Relaxed structures from a DFT study of an adlayer of iPr-amd on Si-terminated NiSi2(111)

They can include metastable forms and reference structures, such as a clean host or a free molecule. Learned potentials proposed many of the starting structures, and made any amorphous part.

A slab (C16H34N4Ni48Si96), relaxed in rev-vdW-DF2 with the first 72 atoms held:
198
Lattice="13.3188 0 0 -6.6594 11.5344 0 0 0 30" pbc="T T F"
Si 2.22 0 6
Si 8.879 0 6
Si -1.11 1.922 6
Si 5.549 1.922 6
Si 2.22 3.845 6
Si 8.879 3.845 6
Si -1.11 5.767 6
Si 5.55 5.767 6
Si -4.44 7.69 6
Si 2.22 7.69 6
Si -1.11 9.612 6
Si 5.55 9.612 6
Ni 4.44 0 6.785
Ni 11.099 0 6.785
Ni 1.11 1.922 6.785
Ni 7.769 1.922 6.785
Ni -2.22 3.845 6.785
Ni 4.44 3.845 6.785
Ni 1.11 5.767 6.785
Ni 7.769 5.767 6.785
Ni -2.22 7.69 6.785
Ni 4.44 7.69 6.785
Ni -5.549 9.612 6.785
Ni 1.11 9.612 6.785
Si 0 0 7.57
Si 6.659 0 7.57
Si 3.33 1.922 7.57
Si 9.989 1.922 7.57
Si 0 3.845 7.57
Si 6.659 3.845 7.57
Si -3.33 5.767 7.57
Si 3.33 5.767 7.57
Si 0 7.69 7.57
Si 6.659 7.69 7.57
Si -3.33 9.612 7.57
Si 3.33 9.612 7.57
Si 4.44 0 9.139
Si 11.099 0 9.139
Si 1.11 1.922 9.139
Si 7.769 1.922 9.139
Si -2.22 3.845 9.139
Si 4.44 3.845 9.139
Si 1.11 5.767 9.139
Si 7.769 5.767 9.139
Si -2.22 7.69 9.139
Si 4.44 7.69 9.139
Si -5.549 9.612 9.139
Si 1.11 9.612 9.139
Ni 0 0 9.924
Ni 6.659 0 9.924
Ni 3.33 1.922 9.924
Ni 9.989 1.922 9.924
Ni 0 3.845 9.924
Ni 6.659 3.845 9.924
Ni -3.33 5.767 9.924
Ni 3.33 5.767 9.924
Ni 0 7.69 9.924
Ni 6.659 7.69 9.924
Ni -3.33 9.612 9.924
Ni 3.33 9.612 9.924
Si 2.22 0 10.709
Si 8.879 0 10.709
Si -1.11 1.922 10.709
Si 5.549 1.922 10.709
Si 2.22 3.845 10.709
Si 8.879 3.845 10.709
Si -1.11 5.767 10.709
Si 5.55 5.767 10.709
Si -4.44 7.69 10.709
Si 2.22 7.69 10.709
Si -1.11 9.612 10.709
Si 5.55 9.612 10.709
Si 3.33 1.919 12.279
Si 9.989 1.919 12.279
Si 0.003 3.857 12.276
Si 6.663 3.857 12.276
Si -3.329 5.794 12.28
Si 3.33 5.794 12.28
Si 0.002 7.726 12.283
Si 6.662 7.726 12.283
Si -3.326 9.624 12.281
Si 3.333 9.624 12.281
Si 0.002 11.524 12.284
Si 6.661 11.524 12.284
Ni -1.101 1.911 13.033
Ni 5.558 1.911 13.032
Ni -1.1 5.802 13.03
Ni 5.559 5.802 13.03
Ni 2.218 3.855 13.051
Ni 8.878 3.855 13.051
Ni -4.437 7.711 13.068
Ni 2.222 7.711 13.068
Ni -1.129 9.623 13.118
Ni 5.531 9.623 13.118
Ni -4.438 11.533 13.071
Ni 2.222 11.533 13.071
Si 1.106 1.916 13.837
Si 7.765 1.916 13.836
Si -2.205 3.854 13.753
Si 4.454 3.854 13.752
Si 1.106 5.786 13.835
Si 7.765 5.786 13.835
Si 4.426 0.02 13.909
Si 11.085 0.02 13.909
Si -2.234 7.684 13.906
Si 4.426 7.684 13.905
Si 1.102 9.618 13.884
Si 7.761 9.618 13.884
Si -1.081 1.915 15.42
Si 5.578 1.915 15.42
Si 2.208 3.856 15.418
Si 8.868 3.856 15.418
Si -1.081 5.791 15.416
Si 5.578 5.791 15.416
Si -4.46 7.724 15.472
Si 2.199 7.724 15.472
Si -1.171 9.621 15.52
Si 5.489 9.621 15.52
Si -4.46 11.522 15.474
Si 2.199 11.522 15.474
Ni -2.157 3.854 15.994
Ni 4.502 3.854 15.992
Ni 1.126 1.935 16.137
Ni 7.785 1.935 16.136
Ni 1.127 5.777 16.135
Ni 7.786 5.777 16.135
Ni 4.394 0.066 16.235
Ni 11.054 0.067 16.235
Ni -2.266 7.638 16.231
Ni 4.394 7.639 16.231
Ni 1.06 9.622 16.194
Ni 7.719 9.622 16.194
Si -0.018 0.05 16.923
Si 6.641 0.05 16.922
Si 3.324 2.145 16.947
Si 9.983 2.145 16.947
Si -0.017 3.853 16.905
Si 6.642 3.853 16.905
Si 3.324 5.564 16.948
Si 9.982 5.564 16.948
Si -0.02 7.658 16.917
Si 6.639 7.658 16.916
Si -3.36 9.622 16.972
Si 3.299 9.622 16.972
H 2.689 0.66 18.657
H 9.353 0.656 18.654
N 9.794 2.649 18.743
N 3.142 2.65 18.743
N 3.141 5.054 18.743
N 9.793 5.053 18.744
H -3.964 7.047 18.658
H 2.695 7.046 18.659
C 3.172 3.852 19.362
C 9.817 3.851 19.362
H 5.013 0.812 19.466
H 11.668 0.812 19.465
C 2.91 1.36 19.488
C 9.566 1.357 19.487
C 2.916 6.345 19.49
C 9.569 6.345 19.489
H -1.647 6.886 19.461
H 5.021 6.883 19.461
H 0.835 1.889 19.864
H 7.486 1.876 19.857
H 0.839 5.825 19.871
H 7.489 5.831 19.864
C 4.155 0.767 20.154
C 10.812 0.773 20.156
C -2.5 6.926 20.155
C 4.166 6.933 20.151
C 8.298 1.316 20.345
H 1.318 0.281 20.442
H 7.973 0.267 20.427
C 1.646 1.328 20.353
C 1.655 6.383 20.357
C 8.303 6.389 20.351
H 1.331 7.432 20.447
H 7.982 7.439 20.434
H -2.687 7.987 20.385
H 3.979 7.997 20.365
H -2.696 11.237 20.367
H 3.963 11.246 20.382
C 3.218 3.852 20.872
C 9.842 3.85 20.873
H 4.434 1.249 21.101
H 11.094 1.266 21.097
H -2.216 6.428 21.093
H 4.445 6.449 21.098
H 3.738 2.968 21.242
H 3.743 4.734 21.242
H 10.357 2.967 21.252
H 2.205 3.855 21.295
H 8.822 3.851 21.279
H 10.358 4.732 21.252
H 1.796 1.716 21.369
H 8.441 1.698 21.364
H 1.805 5.994 21.373
H 8.448 6.005 21.369

A slab (C16H34N4Ni48Si96), relaxed in rev-vdW-DF2 with the first 72 atoms held:
198
Lattice="13.3188 0 0 -6.6594 11.5344 0 0 0 30" pbc="T T F"
Si 2.22 0 6
Si 8.879 0 6
Si -1.11 1.922 6
Si 5.549 1.922 6
Si 2.22 3.845 6
Si 8.879 3.845 6
Si -1.11 5.767 6
Si 5.55 5.767 6
Si -4.44 7.69 6
Si 2.22 7.69 6
Si -1.11 9.612 6
Si 5.55 9.612 6
Ni 4.44 0 6.785
Ni 11.099 0 6.785
Ni 1.11 1.922 6.785
Ni 7.769 1.922 6.785
Ni -2.22 3.845 6.785
Ni 4.44 3.845 6.785
Ni 1.11 5.767 6.785
Ni 7.769 5.767 6.785
Ni -2.22 7.69 6.785
Ni 4.44 7.69 6.785
Ni -5.549 9.612 6.785
Ni 1.11 9.612 6.785
Si 0 0 7.57
Si 6.659 0 7.57
Si 3.33 1.922 7.57
Si 9.989 1.922 7.57
Si 0 3.845 7.57
Si 6.659 3.845 7.57
Si -3.33 5.767 7.57
Si 3.33 5.767 7.57
Si 0 7.69 7.57
Si 6.659 7.69 7.57
Si -3.33 9.612 7.57
Si 3.33 9.612 7.57
Si 4.44 0 9.139
Si 11.099 0 9.139
Si 1.11 1.922 9.139
Si 7.769 1.922 9.139
Si -2.22 3.845 9.139
Si 4.44 3.845 9.139
Si 1.11 5.767 9.139
Si 7.769 5.767 9.139
Si -2.22 7.69 9.139
Si 4.44 7.69 9.139
Si -5.549 9.612 9.139
Si 1.11 9.612 9.139
Ni 0 0 9.924
Ni 6.659 0 9.924
Ni 3.33 1.922 9.924
Ni 9.989 1.922 9.924
Ni 0 3.845 9.924
Ni 6.659 3.845 9.924
Ni -3.33 5.767 9.924
Ni 3.33 5.767 9.924
Ni 0 7.69 9.924
Ni 6.659 7.69 9.924
Ni -3.33 9.612 9.924
Ni 3.33 9.612 9.924
Si 2.22 0 10.709
Si 8.879 0 10.709
Si -1.11 1.922 10.709
Si 5.549 1.922 10.709
Si 2.22 3.845 10.709
Si 8.879 3.845 10.709
Si -1.11 5.767 10.709
Si 5.55 5.767 10.709
Si -4.44 7.69 10.709
Si 2.22 7.69 10.709
Si -1.11 9.612 10.709
Si 5.55 9.612 10.709
Si 0 0.027 12.28
Si 6.659 0.027 12.279
Si 3.332 1.958 12.283
Si 9.991 1.959 12.283
Si 0.003 3.857 12.281
Si 6.662 3.857 12.281
Si 3.331 5.756 12.283
Si 9.99 5.757 12.283
Si -0.001 7.686 12.279
Si 6.659 7.687 12.279
Si -3.327 9.624 12.276
Si 3.333 9.624 12.276
Ni 2.229 0.035 13.03
Ni 8.888 0.035 13.029
Ni -4.432 7.679 13.033
Ni 2.228 7.678 13.032
Ni -1.108 1.944 13.068
Ni 5.551 1.944 13.068
Ni 2.201 3.855 13.117
Ni 8.86 3.856 13.117
Ni -1.109 5.766 13.071
Ni 5.551 5.766 13.071
Ni -1.113 9.622 13.051
Ni 5.547 9.622 13.051
Si 1.123 9.621 13.747
Si 4.434 0.019 13.835
Si 11.094 0.019 13.834
Si -2.225 7.683 13.838
Si 4.434 7.683 13.837
Si -5.535 9.621 13.754
Si 1.095 1.917 13.906
Si 7.754 1.918 13.905
Si 4.431 3.851 13.884
Si 11.09 3.851 13.884
Si 1.096 5.786 13.907
Si 7.755 5.787 13.909
Si 2.247 0.024 15.416
Si 8.905 0.025 15.416
Si -4.412 7.683 15.421
Si 2.245 7.682 15.42
Si -1.124 9.623 15.418
Si 5.535 9.623 15.418
Si 5.527 1.958 15.471
Si 12.186 1.957 15.472
Si 2.157 3.852 15.52
Si 8.817 3.855 15.52
Si -1.133 5.754 15.474
Si 5.527 5.755 15.474
Ni -5.488 9.622 15.994
Ni 1.169 9.622 15.984
Ni 4.454 0.011 16.136
Ni 11.112 0.01 16.133
Ni -2.205 7.701 16.14
Ni 4.453 7.702 16.137
Ni 1.061 1.871 16.232
Ni 7.721 1.875 16.23
Ni 4.387 3.855 16.194
Ni 11.046 3.854 16.194
Ni 1.063 5.831 16.233
Ni 7.722 5.835 16.236
Si 3.307 1.891 16.917
Si 9.966 1.89 16.917
Si -3.35 5.816 16.924
Si 3.309 5.817 16.923
Si -0.007 7.907 16.942
Si 6.651 7.913 16.947
Si -3.346 9.621 16.904
Si 3.309 9.621 16.904
Si -0.008 11.337 16.943
Si 6.65 11.332 16.948
Si -0.032 3.855 16.972
Si 6.627 3.855 16.972
H -0.662 1.276 18.654
H 6.017 1.266 18.697
H -0.598 6.428 18.699
H 6.028 6.425 18.658
N -0.125 8.419 18.736
N 6.468 8.418 18.743
N -0.138 10.817 18.735
N 6.458 10.822 18.742
C -0.001 9.619 19.348
C 6.492 9.62 19.361
C 6.255 0.548 19.508
C 12.878 0.576 19.486
H 1.66 1.13 19.472
H 8.333 1.17 19.537
H 1.72 6.56 19.528
H 8.351 6.597 19.468
C -0.368 7.149 19.51
C 6.244 7.127 19.489
H 4.161 0.048 19.727
H -2.468 7.62 19.739
H 10.802 0.043 19.85
H 4.165 7.641 19.862
C 0.799 1.175 20.156
C 7.464 1.171 20.212
C 0.854 6.546 20.207
C 7.493 6.543 20.155
C 4.97 0.474 20.338
C 11.61 0.603 20.345
C -1.65 7.202 20.345
H 11.28 1.65 20.437
H 0.604 2.239 20.366
H 7.23 2.223 20.44
H 0.638 5.491 20.438
H 7.31 5.477 20.366
H 4.659 6.037 20.443
C 4.98 7.087 20.352
H 4.677 1.496 20.626
H -1.928 6.174 20.628
C 0.44 9.622 20.793
H 1.545 9.629 20.784
C 6.535 9.621 20.871
H 1.075 0.696 21.106
H 1.131 7.046 21.145
H 7.767 7.027 21.104
H 7.743 0.677 21.151
H 7.062 8.742 21.243
H 7.051 10.507 21.242
H -1.562 7.79 21.27
H 0.118 8.738 21.339
H 5.521 9.614 21.293
H 0.107 10.502 21.338
H -1.597 11.416 21.259
H 11.756 0.212 21.361
H 5.126 7.477 21.368

A slab (C16H34N4Ni48Si96), relaxed in rev-vdW-DF2 with the first 72 atoms held:
198
Lattice="13.3188 0 0 -6.6594 11.5344 0 0 0 30" pbc="T T F"
Si 2.22 0 6
Si 8.879 0 6
Si -1.11 1.922 6
Si 5.549 1.922 6
Si 2.22 3.845 6
Si 8.879 3.845 6
Si -1.11 5.767 6
Si 5.55 5.767 6
Si -4.44 7.69 6
Si 2.22 7.69 6
Si -1.11 9.612 6
Si 5.55 9.612 6
Ni 4.44 0 6.785
Ni 11.099 0 6.785
Ni 1.11 1.922 6.785
Ni 7.769 1.922 6.785
Ni -2.22 3.845 6.785
Ni 4.44 3.845 6.785
Ni 1.11 5.767 6.785
Ni 7.769 5.767 6.785
Ni -2.22 7.69 6.785
Ni 4.44 7.69 6.785
Ni -5.549 9.612 6.785
Ni 1.11 9.612 6.785
Si 0 0 7.57
Si 6.659 0 7.57
Si 3.33 1.922 7.57
Si 9.989 1.922 7.57
Si 0 3.845 7.57
Si 6.659 3.845 7.57
Si -3.33 5.767 7.57
Si 3.33 5.767 7.57
Si 0 7.69 7.57
Si 6.659 7.69 7.57
Si -3.33 9.612 7.57
Si 3.33 9.612 7.57
Si 4.44 0 9.139
Si 11.099 0 9.139
Si 1.11 1.922 9.139
Si 7.769 1.922 9.139
Si -2.22 3.845 9.139
Si 4.44 3.845 9.139
Si 1.11 5.767 9.139
Si 7.769 5.767 9.139
Si -2.22 7.69 9.139
Si 4.44 7.69 9.139
Si -5.549 9.612 9.139
Si 1.11 9.612 9.139
Ni 0 0 9.924
Ni 6.659 0 9.924
Ni 3.33 1.922 9.924
Ni 9.989 1.922 9.924
Ni 0 3.845 9.924
Ni 6.659 3.845 9.924
Ni -3.33 5.767 9.924
Ni 3.33 5.767 9.924
Ni 0 7.69 9.924
Ni 6.659 7.69 9.924
Ni -3.33 9.612 9.924
Ni 3.33 9.612 9.924
Si 2.22 0 10.709
Si 8.879 0 10.709
Si -1.11 1.922 10.709
Si 5.549 1.922 10.709
Si 2.22 3.845 10.709
Si 8.879 3.845 10.709
Si -1.11 5.767 10.709
Si 5.55 5.767 10.709
Si -4.44 7.69 10.709
Si 2.22 7.69 10.709
Si -1.11 9.612 10.709
Si 5.55 9.612 10.709
Si 0 0.027 12.28
Si 6.659 0.027 12.28
Si 3.332 1.958 12.283
Si 9.991 1.958 12.283
Si 0.003 3.857 12.281
Si 6.662 3.857 12.281
Si 3.331 5.756 12.283
Si 9.99 5.756 12.283
Si 0 7.686 12.279
Si 6.659 7.686 12.279
Si -3.326 9.624 12.276
Si 3.333 9.624 12.276
Ni 2.229 0.035 13.029
Ni 8.889 0.035 13.029
Ni -4.431 7.678 13.033
Ni 2.228 7.678 13.033
Ni -1.108 1.944 13.068
Ni 5.551 1.944 13.068
Ni 2.201 3.855 13.117
Ni 8.861 3.855 13.117
Ni -1.108 5.765 13.071
Ni 5.551 5.766 13.071
Ni -1.112 9.622 13.052
Ni 5.547 9.621 13.052
Si -5.535 9.621 13.748
Si 1.124 9.621 13.748
Si 4.435 0.019 13.835
Si 11.094 0.019 13.835
Si -2.224 7.683 13.839
Si 4.435 7.683 13.839
Si 1.095 1.917 13.905
Si 7.755 1.917 13.905
Si 4.431 3.85 13.884
Si 11.09 3.85 13.884
Si 1.096 5.786 13.908
Si 7.755 5.786 13.908
Si 2.245 0.025 15.416
Si 8.905 0.025 15.416
Si -4.413 7.681 15.421
Si 2.246 7.681 15.422
Si -1.124 9.623 15.419
Si 5.535 9.623 15.42
Si 5.527 1.957 15.471
Si 12.186 1.957 15.471
Si 2.158 3.853 15.519
Si 8.817 3.853 15.519
Si -1.133 5.754 15.474
Si 5.527 5.753 15.474
Ni -5.49 9.621 15.985
Ni 1.17 9.621 15.985
Ni 4.453 0.011 16.135
Ni 11.112 0.011 16.134
Ni -2.205 7.7 16.141
Ni 4.455 7.7 16.141
Ni 1.062 1.874 16.231
Ni 7.721 1.873 16.231
Ni 4.387 3.854 16.194
Ni 11.046 3.854 16.194
Ni 1.063 5.83 16.233
Ni 7.723 5.83 16.233
Si 3.306 1.891 16.918
Si 9.966 1.891 16.918
Si -3.351 5.815 16.924
Si 3.309 5.815 16.924
Si -0.007 7.906 16.942
Si 6.653 7.906 16.941
Si -3.348 9.621 16.903
Si 3.312 9.621 16.903
Si -0.008 11.336 16.943
Si 6.651 11.336 16.943
Si -0.032 3.854 16.972
Si 6.627 3.854 16.972
H -0.669 1.257 18.694
H 6.005 1.262 18.693
H -0.579 6.423 18.7
H 6.085 6.422 18.7
N -0.121 8.418 18.737
N 6.54 8.417 18.737
N -0.144 10.815 18.735
N 6.515 10.814 18.734
C -0.003 9.618 19.348
C 6.659 9.617 19.348
C 6.24 0.545 19.506
C 12.893 0.542 19.507
H 1.647 1.182 19.547
H 1.738 6.573 19.531
H 8.401 6.574 19.532
C -0.354 7.146 19.511
C 6.308 7.145 19.511
H 8.318 1.169 19.554
H 4.145 0.042 19.705
H 10.802 0.025 19.712
H -2.457 7.6 19.736
H 4.205 7.597 19.736
C 0.773 1.177 20.216
C 7.441 1.171 20.22
C 0.871 6.551 20.209
C 7.534 6.552 20.209
C 4.949 0.467 20.326
C 11.605 0.453 20.33
C -1.637 7.19 20.345
C 5.025 7.188 20.345
H 0.528 2.228 20.441
H 7.204 2.224 20.443
H 0.663 5.494 20.437
H 7.327 5.494 20.438
H 4.651 1.487 20.615
H 11.302 1.471 20.623
H -1.909 6.161 20.63
H 4.755 6.16 20.631
H -5.114 9.643 20.784
C 0.433 9.625 20.795
C 7.1 9.624 20.792
H 1.537 9.658 20.791
H 1.144 7.051 21.147
H 7.806 7.052 21.148
H 1.051 0.688 21.159
H 7.712 0.68 21.163
H -1.624 11.405 21.245
H 5.039 11.39 21.248
H -1.555 7.781 21.268
H 5.107 7.781 21.267
H 0.129 8.732 21.337
H 6.788 8.737 21.339
H 0.078 10.496 21.342
H 6.758 10.501 21.338

A slab (C16H34N4Ni48Si96), relaxed in rev-vdW-DF2 with the first 72 atoms held:
198
Lattice="13.3188 0 0 -6.6594 11.5344 0 0 0 30" pbc="T T F"
Si 2.22 0 6
Si 8.879 0 6
Si -1.11 1.922 6
Si 5.549 1.922 6
Si 2.22 3.845 6
Si 8.879 3.845 6
Si -1.11 5.767 6
Si 5.55 5.767 6
Si -4.44 7.69 6
Si 2.22 7.69 6
Si -1.11 9.612 6
Si 5.55 9.612 6
Ni 4.44 0 6.785
Ni 11.099 0 6.785
Ni 1.11 1.922 6.785
Ni 7.769 1.922 6.785
Ni -2.22 3.845 6.785
Ni 4.44 3.845 6.785
Ni 1.11 5.767 6.785
Ni 7.769 5.767 6.785
Ni -2.22 7.69 6.785
Ni 4.44 7.69 6.785
Ni -5.549 9.612 6.785
Ni 1.11 9.612 6.785
Si 0 0 7.57
Si 6.659 0 7.57
Si 3.33 1.922 7.57
Si 9.989 1.922 7.57
Si 0 3.845 7.57
Si 6.659 3.845 7.57
Si -3.33 5.767 7.57
Si 3.33 5.767 7.57
Si 0 7.69 7.57
Si 6.659 7.69 7.57
Si -3.33 9.612 7.57
Si 3.33 9.612 7.57
Si 4.44 0 9.139
Si 11.099 0 9.139
Si 1.11 1.922 9.139
Si 7.769 1.922 9.139
Si -2.22 3.845 9.139
Si 4.44 3.845 9.139
Si 1.11 5.767 9.139
Si 7.769 5.767 9.139
Si -2.22 7.69 9.139
Si 4.44 7.69 9.139
Si -5.549 9.612 9.139
Si 1.11 9.612 9.139
Ni 0 0 9.924
Ni 6.659 0 9.924
Ni 3.33 1.922 9.924
Ni 9.989 1.922 9.924
Ni 0 3.845 9.924
Ni 6.659 3.845 9.924
Ni -3.33 5.767 9.924
Ni 3.33 5.767 9.924
Ni 0 7.69 9.924
Ni 6.659 7.69 9.924
Ni -3.33 9.612 9.924
Ni 3.33 9.612 9.924
Si 2.22 0 10.709
Si 8.879 0 10.709
Si -1.11 1.922 10.709
Si 5.549 1.922 10.709
Si 2.22 3.845 10.709
Si 8.879 3.845 10.709
Si -1.11 5.767 10.709
Si 5.55 5.767 10.709
Si -4.44 7.69 10.709
Si 2.22 7.69 10.709
Si -1.11 9.612 10.709
Si 5.55 9.612 10.709
Si 3.329 1.925 12.28
Si 9.989 1.919 12.278
Si 0.007 3.857 12.276
Si 6.662 3.86 12.277
Si -3.325 5.792 12.28
Si 3.333 5.793 12.281
Si 0.008 7.722 12.281
Si 6.66 7.723 12.284
Si -3.326 9.623 12.28
Si 3.332 9.622 12.28
Si 0 11.528 12.283
Si 6.66 11.522 12.282
Ni -1.101 1.909 13.026
Ni 5.555 1.919 13.036
Ni -1.091 5.8 13.035
Ni 5.56 5.8 13.038
Ni 2.223 0 13.066
Ni 2.22 3.859 13.056
Ni 8.879 3.857 13.052
Ni -4.438 7.708 13.065
Ni 2.225 7.708 13.069
Ni -1.124 9.621 13.106
Ni 5.528 9.62 13.119
Ni 2.22 11.532 13.068
Si 1.107 1.92 13.829
Si 7.764 1.918 13.831
Si -2.201 3.852 13.75
Si 4.451 3.859 13.775
Si 7.763 5.785 13.844
Si 4.429 0.019 13.89
Si 11.084 0.021 13.905
Si 1.115 5.785 13.86
Si -2.231 7.683 13.892
Si 4.425 7.68 13.921
Si 1.106 9.614 13.88
Si 7.761 9.618 13.875
Si -1.079 1.913 15.411
Si 5.572 1.923 15.424
Si 2.215 3.867 15.437
Si 8.871 3.855 15.418
Si -1.069 5.782 15.42
Si 5.569 5.789 15.435
Si 2.208 7.715 15.473
Si 8.859 7.723 15.463
Si -1.166 9.619 15.5
Si 5.486 9.621 15.518
Si -4.46 11.524 15.465
Si 2.196 11.526 15.467
Ni -2.15 3.849 15.989
Ni 4.49 3.861 16.024
Ni 1.126 1.936 16.122
Ni 7.782 1.937 16.128
Ni 7.789 5.774 16.149
Ni 4.401 0.052 16.208
Ni 11.05 0.071 16.232
Ni 1.138 5.775 16.177
Ni -2.265 7.634 16.213
Ni 1.064 9.618 16.187
Ni 7.719 9.626 16.182
Ni 4.396 7.638 16.253
Si 6.641 0.047 16.913
Si -0.021 0.052 16.916
Si 3.331 2.104 16.918
Si 9.983 2.148 16.945
Si -0.01 3.846 16.911
Si 6.646 3.851 16.912
Si 9.99 5.564 16.938
Si -0.034 7.67 16.887
Si 6.656 7.665 16.904
Si -3.357 9.618 16.951
Si 3.303 9.634 16.96
Si 3.316 5.546 17.076
H 2.461 0.595 18.568
H 9.202 0.705 18.636
N 3.194 2.496 18.72
N 9.766 2.667 18.735
N 9.884 5.067 18.745
H -3.626 7.099 18.678
H 2.406 7.621 18.715
N 3.266 4.901 18.908
H 4.941 7.213 19.142
C 2.804 1.216 19.419
C 3.381 3.648 19.407
C 9.853 3.864 19.359
H -1.322 6.612 19.415
H 4.875 0.521 19.503
H 11.523 0.738 19.488
C 9.45 1.39 19.472
C -3.477 6.37 19.501
H 1.229 6.582 19.564
C 2.218 7.054 19.639
H 0.797 1.956 19.78
H 7.395 2.014 19.8
C 3.3 6.015 19.922
H 7.729 6.13 19.923
H -2.993 10.868 20.008
C 3.936 0.401 20.062
C 4.685 6.648 20.05
C -2.144 6.79 20.124
C 10.65 0.727 20.157
H 5.467 5.889 20.202
C 1.57 1.375 20.306
C 8.171 1.427 20.314
H -2.175 7.873 20.324
H 7.797 0.396 20.414
C 8.619 6.565 20.4
H 3.741 11.206 20.353
H 1.158 0.376 20.517
H 8.439 7.646 20.508
H 2.204 7.78 20.468
C 3.785 3.5 20.864
C 9.884 3.857 20.869
H 3.028 5.576 20.887
H 4.702 7.344 20.904
H 4.108 0.64 21.122
H 10.931 1.185 21.116
H 4.147 2.492 21.053
H 4.6 4.195 21.101
H -1.908 6.285 21.072
H 10.317 2.931 21.247
H 10.479 4.688 21.249
H 8.319 1.826 21.326
H 1.79 1.855 21.27
H 8.869 3.953 21.277
H 8.734 6.146 21.408
H 2.958 3.703 21.56
